Relaxed point defects in TeSe2Sr3 (Immm)

Each is one defect in a periodic cell, named by the atoms that it adds and removes. Nearby atoms may have rearranged, and its site needn't be the most stable one. Unless it was free, the lattice is the bulk crystal's, which may come from another functional.

One Se vacancy (Se15Sr24Te8, charge +2), loosely relaxed in r2SCAN+rVV10:
47
Lattice="9.0087 0 -6.408 -9.0087 0 -6.408 0 13.5541 0" pbc="T T T"
Se -2.238 2.251 -9.665
Se 2.241 2.25 -9.665
Te -2.213 6.726 -9.66
Te 2.217 6.727 -9.662
Sr 0.002 9.171 -9.625
Se -2.242 11.314 -9.632
Se 2.247 11.313 -9.633
Sr 0.002 13.543 -9.615
Sr 0.002 4.341 -9.386
Te 0.003 0.056 -6.413
Sr -6.572 2.262 -6.414
Sr 6.574 2.26 -6.413
Sr -2.275 2.387 -6.413
Sr 2.279 2.387 -6.415
Se 0.002 4.539 -6.412
Se -4.534 4.563 -6.412
Se 4.539 4.563 -6.412
Sr -2.25 6.811 -6.412
Sr 2.254 6.812 -6.413
Sr -6.548 6.985 -6.413
Sr 6.548 6.988 -6.412
Se 0.002 8.98 -6.412
Se -4.438 9.078 -6.411
Se 4.44 9.078 -6.411
Sr -6.779 11.188 -6.412
Sr -2.177 11.164 -6.412
Sr 2.182 11.163 -6.412
Sr 6.781 11.186 -6.412
Te -4.439 13.503 -6.415
Te 4.443 13.503 -6.414
Sr 0.002 4.34 -3.44
Se -2.237 2.251 -3.162
Se 2.241 2.25 -3.162
Sr -4.503 4.376 -3.209
Sr 4.506 4.376 -3.209
Te -2.213 6.725 -3.165
Te 2.216 6.725 -3.165
Sr -4.502 9.197 -3.206
Sr 0.002 9.17 -3.199
Sr 4.506 9.197 -3.209
Se -2.243 11.314 -3.193
Se 2.246 11.313 -3.193
Sr -4.502 13.514 -3.21
Sr 0.002 13.542 -3.212
Sr 4.507 13.514 -3.211
Te 0.001 0.113 -0.007
Se 0.002 8.974 -0.004

One Te vacancy (Se16Sr24Te7, charge +2), loosely relaxed in r2SCAN+rVV10:
47
Lattice="9.0087 0 -6.408 -9.0087 0 -6.408 0 13.5541 0" pbc="T T T"
Se -2.22 2.196 -9.684
Se 2.226 2.197 -9.683
Se -2.22 11.356 -9.683
Se 2.225 11.356 -9.684
Sr 0.003 -0.001 -9.554
Sr 0.002 4.383 -9.613
Te -2.247 6.776 -9.624
Te 2.251 6.776 -9.624
Sr 0.002 9.169 -9.612
Te -4.591 0 -6.41
Te 4.595 0 -6.409
Sr -2.253 2.399 -6.413
Sr 2.258 2.399 -6.415
Sr -6.632 2.546 -6.414
Sr 6.636 2.545 -6.414
Se 0.002 4.504 -6.412
Se -4.452 4.572 -6.412
Se 4.458 4.572 -6.412
Sr -6.76 6.775 -6.413
Sr -2.193 6.776 -6.412
Sr 2.198 6.776 -6.412
Sr 6.765 6.776 -6.413
Se -4.453 8.979 -6.412
Se 0.003 9.048 -6.412
Se 4.457 8.979 -6.412
Sr -6.63 11.007 -6.413
Sr 6.635 11.006 -6.413
Sr -2.254 11.153 -6.413
Sr 2.26 11.153 -6.412
Te 0.003 13.553 -6.411
Sr 0.003 0 -3.269
Sr 4.507 -0.001 -3.207
Sr -4.502 4.397 -3.209
Sr 0.002 4.382 -3.213
Sr 4.506 4.397 -3.208
Te -2.248 6.776 -3.201
Te 2.251 6.776 -3.201
Sr -4.502 9.155 -3.208
Sr 0.002 9.168 -3.213
Sr 4.507 9.155 -3.208
Sr -4.502 13.552 -3.208
Se -2.221 2.196 -3.144
Se 2.225 2.196 -3.143
Se -2.219 11.356 -3.143
Se 2.224 11.355 -3.144
Se 0.002 4.478 -0.004
Se 0.003 9.075 -0.004

One Te vacancy (Se16Sr24Te7, charge +1, atomic moments summing to 0.2 μB), loosely relaxed in r2SCAN+rVV10:
47
Lattice="9.0087 0 -6.408 -9.0087 0 -6.408 0 13.5541 0" pbc="T T T"
Sr 0.003 -0.001 -9.66
Se -2.231 2.212 -9.653
Se 2.236 2.212 -9.653
Se -2.231 11.34 -9.653
Se 2.236 11.34 -9.653
Sr 0.002 4.384 -9.61
Te -2.252 6.776 -9.616
Te 2.254 6.777 -9.616
Sr 0.002 9.169 -9.61
Te -4.552 -0.001 -6.416
Te 0.003 -0.001 -6.411
Te 4.558 -0.001 -6.416
Sr -6.733 2.436 -6.413
Sr -2.251 2.395 -6.413
Sr 2.256 2.395 -6.413
Sr 6.739 2.437 -6.413
Se -4.499 4.532 -6.412
Se 0.002 4.529 -6.412
Se 4.504 4.532 -6.412
Sr -6.756 6.776 -6.411
Sr -2.238 6.776 -6.411
Sr 2.242 6.776 -6.411
Sr 6.761 6.776 -6.411
Se -4.499 9.02 -6.412
Se 0.002 9.023 -6.412
Se 4.504 9.02 -6.412
Sr -6.733 11.116 -6.413
Sr 6.738 11.116 -6.413
Sr -2.251 11.157 -6.413
Sr 2.256 11.157 -6.413
Sr -4.502 -0.001 -3.212
Sr 0.002 -0.001 -3.164
Sr 4.507 -0.001 -3.212
Se -2.231 2.212 -3.174
Se 2.236 2.212 -3.174
Sr -4.502 4.381 -3.208
Sr 0.002 4.384 -3.215
Sr 4.506 4.381 -3.208
Te -2.252 6.776 -3.205
Te 2.255 6.777 -3.205
Sr -4.502 9.171 -3.208
Sr 0.002 9.168 -3.215
Sr 4.507 9.171 -3.208
Se -2.231 11.34 -3.174
Se 2.236 11.34 -3.174
Se 0.003 4.514 -0.004
Se 0.003 9.038 -0.004

One Sr vacancy (Se16Sr23Te8, charge -1, atomic moments summing to 0.6 μB), relaxed in r2SCAN+rVV10:
47
Lattice="9.0087 0 -6.408 -9.0087 0 -6.408 0 13.5541 0" pbc="T T T"
Sr -0.002 0.135 -9.616
Se -2.342 2.161 -9.616
Se 2.338 2.161 -9.616
Sr -4.466 4.322 -9.615
Sr 4.461 4.322 -9.616
Te -2.17 6.748 -9.618
Te 2.164 6.748 -9.618
Sr -4.485 9.203 -9.615
Sr -0.002 9.225 -9.616
Sr 4.481 9.203 -9.615
Se -2.248 11.333 -9.616
Se 2.244 11.333 -9.616
Sr -2.212 2.437 -6.49
Sr 2.208 2.437 -6.49
Te 4.503 -0.001 -6.415
Se -4.507 4.548 -6.411
Se 4.502 4.548 -6.411
Sr -6.798 6.729 -6.417
Sr -2.214 6.729 -6.409
Sr 2.21 6.729 -6.409
Sr 6.794 6.729 -6.417
Se -4.507 8.999 -6.411
Se -0.002 9.016 -6.406
Se 4.502 8.999 -6.412
Sr -6.751 11.162 -6.406
Sr -2.262 11.162 -6.418
Sr 2.258 11.162 -6.418
Sr 6.747 11.162 -6.406
Te -0.003 13.539 -6.408
Te -4.506 13.553 -6.415
Sr -6.801 2.436 -6.334
Sr 6.797 2.437 -6.334
Se -0.002 4.565 -6.265
Sr -4.483 0.018 -3.21
Sr -0.003 0.04 -3.207
Sr 4.478 0.018 -3.21
Se -2.254 2.224 -3.208
Se 2.249 2.224 -3.208
Sr -0.003 4.367 -3.208
Te -2.33 6.789 -3.209
Te 2.323 6.791 -3.209
Sr -0.003 9.156 -3.208
Se -2.237 11.307 -3.208
Se 2.232 11.307 -3.208
Se -0.002 4.565 -0.151
Se -0.002 9.016 -0.01
Te -0.002 13.539 -0.006

Se in place of one Sr atom (Se17Sr23Te8, charge +2), relaxed in r2SCAN+rVV10:
48
Lattice="9.0087 0 -6.408 -9.0087 0 -6.408 0 13.5541 0" pbc="T T T"
Se -0.011 8.988 -12.792
Se -0.016 4.55 -12.3
Se 0.01 4.458 -9.752
Sr -0.02 0.011 -9.616
Se -2.075 2.415 -9.642
Se 1.996 2.467 -9.642
Te -2.034 6.508 -9.594
Te 1.985 6.481 -9.593
Sr -0.016 9.197 -9.604
Se -2.293 11.29 -9.615
Se 2.271 11.29 -9.616
Se -0.015 4.557 -6.587
Sr -2.258 2.41 -6.459
Te -4.513 0.032 -6.415
Te -0.01 0.007 -6.414
Te 4.475 0.027 -6.428
Te 8.999 0.007 -6.41
Sr -6.755 2.389 -6.415
Sr 2.229 2.413 -6.447
Sr 6.724 2.383 -6.403
Se 4.496 4.55 -6.411
Se -4.526 4.55 -6.403
Sr -6.721 6.813 -6.392
Sr -2.276 6.786 -6.385
Sr 2.248 6.785 -6.379
Sr 6.693 6.815 -6.388
Se -4.508 8.987 -6.395
Se -0.012 8.998 -6.414
Se 4.478 8.986 -6.406
Sr -6.778 11.163 -6.406
Sr -2.247 11.163 -6.414
Sr 2.223 11.162 -6.41
Sr 6.755 11.162 -6.402
Sr -0.014 4.353 -3.465
Se -2.242 2.237 -3.206
Se 2.217 2.245 -3.206
Sr -4.498 4.334 -3.205
Sr 4.483 4.337 -3.205
Te -2.255 6.72 -3.169
Te 2.229 6.718 -3.17
Sr -4.486 9.172 -3.198
Sr -0.006 9.158 -3.196
Sr 4.478 9.16 -3.198
Se -2.27 11.287 -3.203
Se 2.262 11.286 -3.203
Sr -4.442 13.489 -3.218
Sr 0.001 13.541 -3.208
Sr 4.451 13.51 -3.217

Se in place of one Sr atom (Se17Sr23Te8, charge -2), loosely relaxed in r2SCAN+rVV10:
48
Lattice="9.0087 0 -6.408 -9.0087 0 -6.408 0 13.5541 0" pbc="T T T"
Se -1.12 3.333 -10.457
Sr -0.014 0.311 -9.647
Se 2.463 2.154 -9.58
Sr -4.318 4.381 -9.633
Sr 4.442 4.436 -9.601
Te 2.231 6.828 -9.605
Te -2.262 6.921 -9.556
Sr -4.482 9.205 -9.608
Sr 0.005 9.197 -9.604
Sr 4.494 9.175 -9.602
Se -2.239 11.38 -9.625
Se 2.244 11.365 -9.608
Se -2.58 1.931 -9.099
Sr 6.768 2.407 -6.577
Sr 2.229 2.464 -6.475
Te -4.487 0.026 -6.41
Te 0.033 0.004 -6.417
Te 4.527 0.003 -6.385
Se -4.486 4.578 -6.373
Se 4.506 4.557 -6.419
Sr -6.738 6.776 -6.374
Sr -2.194 6.756 -6.403
Sr 2.232 6.755 -6.43
Se -8.99 9.025 -6.405
Se 0.012 9.04 -6.381
Se 4.519 9.031 -6.403
Se -4.482 9.054 -6.391
Sr 6.773 11.149 -6.39
Sr -6.741 11.158 -6.366
Sr -2.237 11.182 -6.436
Sr 2.261 11.154 -6.444
Sr -6.786 2.464 -6.294
Se 0.027 4.586 -6.257
Sr 6.826 6.71 -6.319
Sr -2.186 2.49 -6.213
Sr 0.02 0.037 -3.221
Se -2.228 2.249 -3.199
Se 2.284 2.242 -3.206
Sr 0.065 4.418 -3.213
Te -2.261 6.798 -3.16
Te 2.332 6.794 -3.199
Sr 0.001 9.129 -3.19
Se -2.212 11.317 -3.207
Se 2.186 11.278 -3.202
Sr 4.327 13.433 -3.212
Sr -4.475 13.526 -3.202
Se 0.074 4.611 -0.188
Te 0.024 13.525 -0.033

Se in place of one Sr atom (Se17Sr23Te8, charge -4), relaxed in r2SCAN+rVV10:
48
Lattice="9.0087 0 -6.408 -9.0087 0 -6.408 0 13.5541 0" pbc="T T T"
Se -0.002 9.045 -12.808
Se 0.001 3.326 -10.493
Sr 0.002 0.531 -9.62
Te -2.273 6.834 -9.627
Te 2.275 6.836 -9.628
Sr -4.481 9.188 -9.623
Sr 0.001 9.172 -9.601
Sr 4.482 9.189 -9.624
Se -2.251 11.333 -9.587
Se 2.252 11.335 -9.587
Sr -4.518 4.376 -9.543
Sr 4.516 4.377 -9.544
Se -2.79 2.008 -9.363
Se 2.792 2.008 -9.358
Sr -2.214 6.741 -6.472
Sr 2.216 6.739 -6.473
Sr -2.273 2.433 -6.443
Sr 2.277 2.434 -6.439
Se 0.001 4.588 -6.41
Sr -6.806 6.764 -6.407
Sr 6.805 6.764 -6.407
Se -4.502 9.049 -6.429
Se 0.001 9.046 -6.399
Se 4.503 9.048 -6.429
Sr -2.268 11.195 -6.446
Sr 2.27 11.195 -6.446
Te 0.002 13.551 -6.412
Se -4.528 4.595 -6.35
Se 4.53 4.595 -6.349
Sr -6.766 11.165 -6.341
Sr 6.764 11.167 -6.341
Te -4.574 13.538 -6.317
Te 4.573 13.538 -6.316
Sr -6.967 2.586 -6.066
Sr 6.966 2.585 -6.063
Sr 0.001 4.386 -3.412
Te -2.297 6.845 -3.264
Te 2.299 6.844 -3.264
Sr -0.001 0.07 -3.197
Se -2.193 2.239 -3.235
Se 2.191 2.237 -3.23
Sr 0.001 9.12 -3.203
Se -2.165 11.255 -3.199
Se 2.167 11.255 -3.199
Sr -4.3 13.459 -3.13
Sr 4.302 13.458 -3.133
Se -0.001 4.853 -0.589
Te 0 13.485 -0.025

Se in place of one Sr atom (Se17Sr23Te8, charge +1, atomic moments summing to 0.6 μB), loosely relaxed in r2SCAN+rVV10:
48
Lattice="9.0087 0 -6.408 -9.0087 0 -6.408 0 13.5541 0" pbc="T T T"
Se -0.018 8.991 -12.799
Se 0.009 4.551 -12.353
Se 0.047 4.489 -9.883
Se 2.064 2.421 -9.658
Sr -0.071 0.044 -9.614
Se -2.386 2.117 -9.63
Sr 4.493 4.378 -9.611
Te -1.963 6.446 -9.6
Te 2.269 6.792 -9.593
Sr 0.022 9.192 -9.603
Se -2.28 11.257 -9.615
Se 2.252 11.334 -9.615
Sr -2.261 2.403 -6.509
Sr 2.219 2.416 -6.462
Se -0.01 4.548 -6.51
Te -0.008 0.002 -6.409
Te 9 0.005 -6.411
Sr -6.735 2.368 -6.404
Se 4.499 4.549 -6.402
Se -4.523 4.55 -6.407
Sr -6.705 6.825 -6.377
Sr -2.258 6.771 -6.382
Sr 2.232 6.77 -6.398
Sr 6.688 6.82 -6.385
Se -4.48 8.996 -6.429
Se -0.02 8.999 -6.404
Se 4.493 8.998 -6.37
Sr -6.778 11.157 -6.398
Sr -2.247 11.163 -6.413
Sr 2.219 11.154 -6.415
Sr 6.748 11.167 -6.399
Te -4.521 13.543 -6.402
Te 4.451 13.552 -6.438
Sr 6.702 2.361 -6.345
Sr -0.02 4.356 -3.44
Sr -0.03 0.002 -3.207
Se 2.181 2.238 -3.196
Se -2.265 2.25 -3.189
Sr 4.484 4.296 -3.204
Te -2.227 6.738 -3.161
Te 2.254 6.724 -3.167
Sr -4.484 9.202 -3.195
Sr -0.01 9.16 -3.193
Sr 4.47 9.173 -3.199
Se -2.261 11.316 -3.2
Se 2.229 11.276 -3.2
Sr -4.485 13.536 -3.217
Sr 4.435 13.502 -3.215

Se in place of one Sr atom (Se17Sr23Te8, charge -1, atomic moments summing to 0.6 μB), relaxed in r2SCAN+rVV10:
48
Lattice="9.0087 0 -6.408 -9.0087 0 -6.408 0 13.5541 0" pbc="T T T"
Te -0.007 0.029 -12.784
Se -1.164 3.821 -10.486
Sr 0.1 0.07 -9.579
Se 2.386 2.133 -9.604
Sr -4.441 4.369 -9.643
Sr 4.423 4.407 -9.611
Te -2.211 6.799 -9.572
Te 2.233 6.802 -9.609
Sr -4.485 9.177 -9.608
Sr 0.038 9.167 -9.604
Sr 4.505 9.15 -9.594
Se -2.23 11.335 -9.606
Se 2.271 11.327 -9.599
Se -2.374 2.032 -9.302
Sr 6.735 2.434 -6.508
Sr 2.202 2.455 -6.495
Te -4.473 0.026 -6.417
Te 4.511 0.015 -6.384
Se -4.482 4.56 -6.405
Se 4.474 4.554 -6.428
Sr -2.203 6.748 -6.38
Sr 2.205 6.745 -6.435
Sr 6.768 6.745 -6.372
Sr -6.723 6.798 -6.37
Se -8.997 9.03 -6.399
Se -4.473 9.037 -6.411
Se 0.005 9.028 -6.388
Se 4.521 9.022 -6.382
Sr 2.265 11.147 -6.407
Sr -6.739 11.169 -6.38
Sr -2.237 11.168 -6.409
Sr 6.768 11.161 -6.387
Te 0.018 13.546 -6.372
Sr -6.764 2.452 -6.309
Sr -2.197 2.461 -6.265
Se 0.003 4.569 -6.261
Sr 0.021 0.02 -3.177
Se -2.239 2.245 -3.177
Se 2.278 2.229 -3.189
Sr 0.039 4.4 -3.226
Te -2.257 6.777 -3.173
Te 2.308 6.792 -3.193
Sr 0.002 9.14 -3.185
Se -2.217 11.311 -3.19
Se 2.229 11.289 -3.183
Sr -4.465 13.539 -3.199
Sr 4.39 13.478 -3.204
Se 0.066 4.638 -0.173

Se in place of one Sr atom (Se17Sr23Te8, charge -3, atomic moments summing to 0.6 μB), relaxed in r2SCAN+rVV10:
48
Lattice="9.0087 0 -6.408 -9.0087 0 -6.408 0 13.5541 0" pbc="T T T"
Se -0.002 9.029 -12.799
Se 0.058 3.57 -10.768
Sr 0.003 0.488 -9.651
Te -2.262 6.83 -9.607
Te 2.265 6.842 -9.596
Sr -4.484 9.185 -9.608
Sr -0.001 9.176 -9.591
Sr 4.484 9.188 -9.61
Se -2.242 11.346 -9.588
Se 2.241 11.346 -9.59
Sr -4.481 4.391 -9.548
Sr 4.472 4.386 -9.549
Se -2.638 2.05 -9.398
Se 2.641 2.037 -9.382
Te -0.001 0.004 -6.421
Sr -2.264 2.429 -6.417
Sr 2.267 2.427 -6.411
Se 0 4.552 -6.394
Sr -2.213 6.737 -6.449
Sr 2.211 6.737 -6.443
Sr -6.783 6.763 -6.367
Sr 6.765 6.779 -6.379
Se -4.499 9.036 -6.41
Se 0.001 9.034 -6.384
Se 4.493 9.042 -6.409
Sr -2.258 11.183 -6.434
Sr 2.258 11.189 -6.435
Se -4.524 4.571 -6.35
Se 4.523 4.571 -6.346
Sr -6.76 11.155 -6.346
Sr 6.759 11.157 -6.344
Te -4.55 13.543 -6.325
Te 4.558 13.549 -6.323
Sr -6.875 2.501 -6.206
Sr 6.896 2.517 -6.167
Sr -0.005 4.378 -3.389
Sr -0.004 0.056 -3.209
Se -2.229 2.237 -3.19
Se 2.225 2.237 -3.186
Te -2.288 6.819 -3.228
Te 2.282 6.818 -3.22
Sr -0.001 9.138 -3.189
Se -2.19 11.28 -3.19
Se 2.19 11.282 -3.191
Sr -4.37 13.484 -3.13
Sr 4.374 13.486 -3.132
Se -0.021 4.79 -0.508
Te -0.001 13.487 -0.032

Te in place of one Sr atom (Se16Sr23Te9, charge -2), relaxed in r2SCAN+rVV10:
48
Lattice="9.0087 0 -6.408 -9.0087 0 -6.408 0 13.5541 0" pbc="T T T"
Se -2.654 2.197 -9.618
Se 2.747 2.245 -9.618
Te 0.088 2.914 -9.615
Te -2.265 6.785 -9.617
Te 2.267 6.789 -9.618
Sr -0.006 9.097 -9.618
Sr 4.484 9.171 -9.617
Se -2.297 11.294 -9.617
Se 2.261 11.318 -9.617
Sr -0.057 13.387 -9.615
Sr 2.153 2.504 -6.567
Sr -2.169 2.498 -6.539
Te -4.509 0.052 -6.412
Te 4.499 0.052 -6.413
Se -4.505 4.592 -6.415
Se 4.504 4.592 -6.411
Sr -6.798 6.776 -6.385
Sr -2.219 6.779 -6.446
Sr 2.211 6.775 -6.441
Sr 6.789 6.779 -6.381
Se -4.512 9.048 -6.411
Se 4.495 9.048 -6.416
Se -0.002 9.068 -6.418
Sr -6.742 11.181 -6.403
Sr -2.279 11.175 -6.419
Sr 2.267 11.182 -6.424
Sr 6.729 11.174 -6.409
Te -0.005 13.535 -6.401
Sr -6.856 2.504 -6.261
Sr 6.84 2.499 -6.289
Se -0.011 4.673 -6.189
Sr 0.003 0.079 -3.209
Se -2.219 2.259 -3.209
Se 2.222 2.26 -3.21
Sr 0.005 4.408 -3.21
Sr -4.385 4.527 -3.209
Sr 4.427 4.477 -3.209
Te -2.216 6.904 -3.209
Te 2.234 6.865 -3.209
Sr 0.016 9.219 -3.21
Sr 4.506 9.156 -3.21
Se -2.221 11.32 -3.21
Se 2.225 11.33 -3.21
Sr -4.364 13.523 -3.209
Sr 4.368 13.541 -3.209
Se -0.01 4.674 -0.231
Se -0.003 9.067 -0.002
Te -0.005 13.535 -0.016

Te in place of one Sr atom (Se16Sr23Te9, charge -4), relaxed in r2SCAN+rVV10:
48
Lattice="9.0087 0 -6.408 -9.0087 0 -6.408 0 13.5541 0" pbc="T T T"
Se -0.002 9.031 -12.794
Te 0.018 3.614 -10.274
Sr 0.013 0.474 -9.621
Sr -4.482 4.369 -9.576
Sr 4.478 4.367 -9.579
Te -2.301 6.894 -9.587
Te 2.303 6.899 -9.576
Sr -4.502 9.202 -9.603
Sr 0.001 9.177 -9.588
Sr 4.501 9.205 -9.608
Se -2.247 11.339 -9.592
Se 2.247 11.344 -9.595
Se -2.797 1.948 -9.429
Se 2.816 1.934 -9.423
Sr -2.237 2.451 -6.51
Sr 2.237 2.451 -6.516
Sr -2.27 11.187 -6.451
Sr 2.27 11.19 -6.451
Se -4.521 4.578 -6.373
Se 4.514 4.58 -6.369
Se -0.002 4.655 -6.386
Sr -6.831 6.714 -6.354
Sr 6.809 6.73 -6.37
Sr -2.23 6.764 -6.439
Sr 2.224 6.765 -6.433
Se -4.518 9.05 -6.404
Se -0.001 9.056 -6.383
Se 4.516 9.053 -6.401
Te -4.561 13.536 -6.354
Te -0.001 13.548 -6.415
Te 4.563 13.539 -6.352
Sr -6.769 11.165 -6.337
Sr 6.768 11.168 -6.334
Sr -6.924 2.556 -6.117
Sr 6.929 2.567 -6.1
Sr -0.002 4.358 -3.425
Se -2.197 2.229 -3.269
Se 2.201 2.232 -3.259
Sr 0.004 0.069 -3.203
Te -2.308 6.827 -3.231
Te 2.307 6.823 -3.219
Sr 0.002 9.09 -3.186
Se -2.138 11.244 -3.192
Se 2.144 11.247 -3.194
Sr -4.265 13.424 -3.168
Sr 4.28 13.427 -3.168
Se -0.015 4.796 -0.612
Te -0.002 13.516 -0.02

Te in place of one Sr atom (Se16Sr23Te9, charge -3, atomic moments summing to 0.6 μB), relaxed in r2SCAN+rVV10:
48
Lattice="9.0087 0 -6.408 -9.0087 0 -6.408 0 13.5541 0" pbc="T T T"
Se -0.016 9.016 -12.788
Te 0.447 3.751 -10.541
Sr 0.037 0.418 -9.635
Sr -4.475 4.412 -9.574
Sr 4.377 4.371 -9.595
Te -2.262 6.842 -9.634
Sr -4.496 9.183 -9.586
Sr -0.004 9.189 -9.581
Se -2.238 11.351 -9.573
Se 2.233 11.37 -9.601
Se -2.607 2.071 -9.47
Te 2.322 6.963 -9.523
Se 2.678 1.929 -9.283
Sr -2.257 2.433 -6.455
Sr -2.238 6.747 -6.472
Te -0.013 0 -6.411
Sr -6.818 2.436 -6.401
Sr 2.262 2.422 -6.375
Se -4.527 4.552 -6.392
Se -0.016 4.57 -6.413
Se 4.499 4.57 -6.352
Sr 2.198 6.749 -6.397
Sr 6.695 6.809 -6.421
Se -4.527 9.019 -6.406
Se -0.005 9.04 -6.37
Se 4.483 9.069 -6.389
Sr -6.769 11.134 -6.355
Sr -2.265 11.157 -6.427
Sr 2.257 11.197 -6.43
Sr -6.906 6.622 -6.276
Sr 6.76 11.157 -6.329
Te -4.538 13.526 -6.348
Te 4.575 13.548 -6.328
Sr 6.908 2.534 -6.157
Sr -0.04 4.383 -3.422
Te -2.332 6.823 -3.27
Sr -0.013 0.053 -3.205
Se -2.248 2.234 -3.237
Se 2.222 2.241 -3.198
Te 2.274 6.806 -3.163
Sr -0.001 9.116 -3.175
Sr -4.505 9.237 -3.208
Se -2.16 11.277 -3.175
Se 2.188 11.29 -3.19
Sr 4.4 13.484 -3.152
Sr -4.325 13.451 -3.146
Se -0.193 4.774 -0.581
Te -0.006 13.502 -0.023

Sr in place of one Se atom (Se15Sr25Te8, charge +2), loosely relaxed in r2SCAN+rVV10:
48
Lattice="9.0087 0 -6.408 -9.0087 0 -6.408 0 13.5541 0" pbc="T T T"
Sr -0.007 5.895 -12.767
Te -2.17 6.665 -9.762
Te 2.172 6.666 -9.761
Se -2.273 2.16 -9.614
Se 2.274 2.16 -9.614
Sr 0 9.165 -9.623
Se -2.241 11.271 -9.64
Se 2.241 11.271 -9.639
Sr 0 13.507 -9.636
Sr 0.001 4.16 -9.404
Te -0.002 0.069 -6.412
Sr -6.737 2.34 -6.411
Sr -2.292 2.314 -6.406
Sr 2.292 2.313 -6.406
Sr 6.733 2.335 -6.411
Se -4.383 4.519 -6.413
Se -0.001 4.477 -6.402
Se 4.383 4.518 -6.413
Sr -2.114 6.775 -6.412
Sr 2.111 6.775 -6.415
Sr -6.017 6.979 -6.421
Sr 6.01 6.981 -6.419
Se 0 9.009 -6.413
Se -4.256 9.163 -6.413
Se 4.251 9.17 -6.414
Sr -6.766 11.171 -6.412
Sr 6.768 11.172 -6.413
Sr -2.155 11.253 -6.411
Sr 2.15 11.258 -6.412
Te -4.512 13.513 -6.409
Te 4.511 13.51 -6.407
Sr 0.002 4.174 -3.39
Se -2.272 2.162 -3.205
Se 2.273 2.161 -3.206
Sr -4.504 4.284 -3.208
Sr 4.505 4.283 -3.209
Sr -4.505 9.207 -3.212
Sr 0 9.161 -3.198
Sr 4.505 9.208 -3.209
Se -2.24 11.27 -3.184
Se 2.24 11.271 -3.185
Sr -4.503 13.489 -3.205
Sr 0 13.508 -3.187
Sr 4.504 13.489 -3.205
Te -2.179 6.671 -3.07
Te 2.184 6.673 -3.079
Se 0.002 8.908 -0.004
Te 0.001 13.534 -0.003

Sr in place of one Se atom (Se15Sr25Te8, charge +4), loosely relaxed in r2SCAN+rVV10:
48
Lattice="9.0087 0 -6.408 -9.0087 0 -6.408 0 13.5541 0" pbc="T T T"
Sr -0.001 6.254 -12.65
Te -2.109 6.603 -9.879
Te 2.109 6.604 -9.877
Se -2.268 2.175 -9.674
Se 2.266 2.175 -9.674
Sr 0.001 9.209 -9.605
Se -2.246 11.27 -9.65
Se 2.246 11.271 -9.649
Sr -0.001 13.49 -9.636
Sr -0.001 4.112 -9.297
Te 0.002 0.085 -6.417
Sr -6.535 2.202 -6.413
Sr 6.536 2.202 -6.412
Sr -2.27 2.299 -6.4
Sr 2.269 2.295 -6.4
Se -4.369 4.493 -6.419
Se 0 4.488 -6.392
Se 4.363 4.488 -6.419
Sr -2.088 6.763 -6.409
Sr 2.085 6.763 -6.407
Sr -5.887 6.986 -6.437
Sr 5.881 6.978 -6.44
Se -0.002 8.966 -6.415
Se -9.003 9.07 -6.408
Se -4.193 9.18 -6.423
Se 4.196 9.177 -6.422
Sr -6.739 11.216 -6.415
Sr -2.096 11.242 -6.411
Sr 2.097 11.238 -6.412
Sr 6.742 11.211 -6.415
Te -4.422 13.469 -6.411
Te 4.423 13.464 -6.409
Sr -0.003 4.144 -3.473
Sr -4.503 4.273 -3.214
Sr 4.502 4.273 -3.212
Sr -4.502 9.227 -3.219
Sr 0 9.189 -3.203
Sr 4.502 9.226 -3.221
Se -2.242 11.268 -3.179
Se 2.242 11.269 -3.18
Sr -4.503 13.468 -3.207
Sr 0 13.49 -3.195
Sr 4.501 13.468 -3.206
Se -2.264 2.177 -3.148
Se 2.262 2.178 -3.149
Te -2.126 6.62 -2.982
Te 2.122 6.615 -2.98
Te 0 0.117 -0.007

Sr in place of one Se atom (Se15Sr25Te8, charge +3, atomic moments summing to 0.2 μB), loosely relaxed in r2SCAN+rVV10:
48
Lattice="9.0087 0 -6.408 -9.0087 0 -6.408 0 13.5541 0" pbc="T T T"
Sr -0.001 6.002 -12.167
Te -2.156 6.623 -9.804
Te 2.155 6.622 -9.805
Se -2.246 11.275 -9.664
Se 2.245 11.274 -9.664
Se -2.27 2.163 -9.636
Se 2.269 2.163 -9.636
Sr -0.001 9.218 -9.596
Sr 0 13.488 -9.65
Sr 0 4.065 -9.19
Sr -6.041 7.004 -6.537
Sr 6.04 7.007 -6.536
Se -4.258 9.163 -6.469
Se 4.256 9.164 -6.469
Te -0.001 0.087 -6.433
Sr -6.684 2.283 -6.421
Sr -2.302 2.32 -6.357
Sr 2.302 2.32 -6.357
Sr 6.683 2.283 -6.421
Se -4.432 4.518 -6.444
Se 4.433 4.519 -6.445
Sr -2.127 6.773 -6.426
Sr 2.126 6.773 -6.427
Se -0.001 8.989 -6.444
Sr -6.767 11.179 -6.437
Sr -2.139 11.248 -6.424
Sr 2.138 11.248 -6.424
Sr 6.766 11.179 -6.438
Te -4.49 13.5 -6.408
Te 4.488 13.5 -6.409
Se 0 4.487 -6.295
Sr 0 4.244 -3.287
Sr -4.499 9.229 -3.27
Sr 4.498 9.229 -3.27
Se -2.253 2.178 -3.175
Se 2.253 2.178 -3.175
Sr -4.494 4.271 -3.233
Sr 4.494 4.271 -3.234
Te -2.222 6.69 -3.153
Te 2.223 6.691 -3.156
Sr 0 9.143 -3.227
Se -2.231 11.269 -3.201
Se 2.23 11.269 -3.201
Sr -4.495 13.481 -3.205
Sr 0 13.503 -3.205
Sr 4.494 13.481 -3.204
Te -0.001 0.007 -0.015
Se -0.002 8.863 -0.022
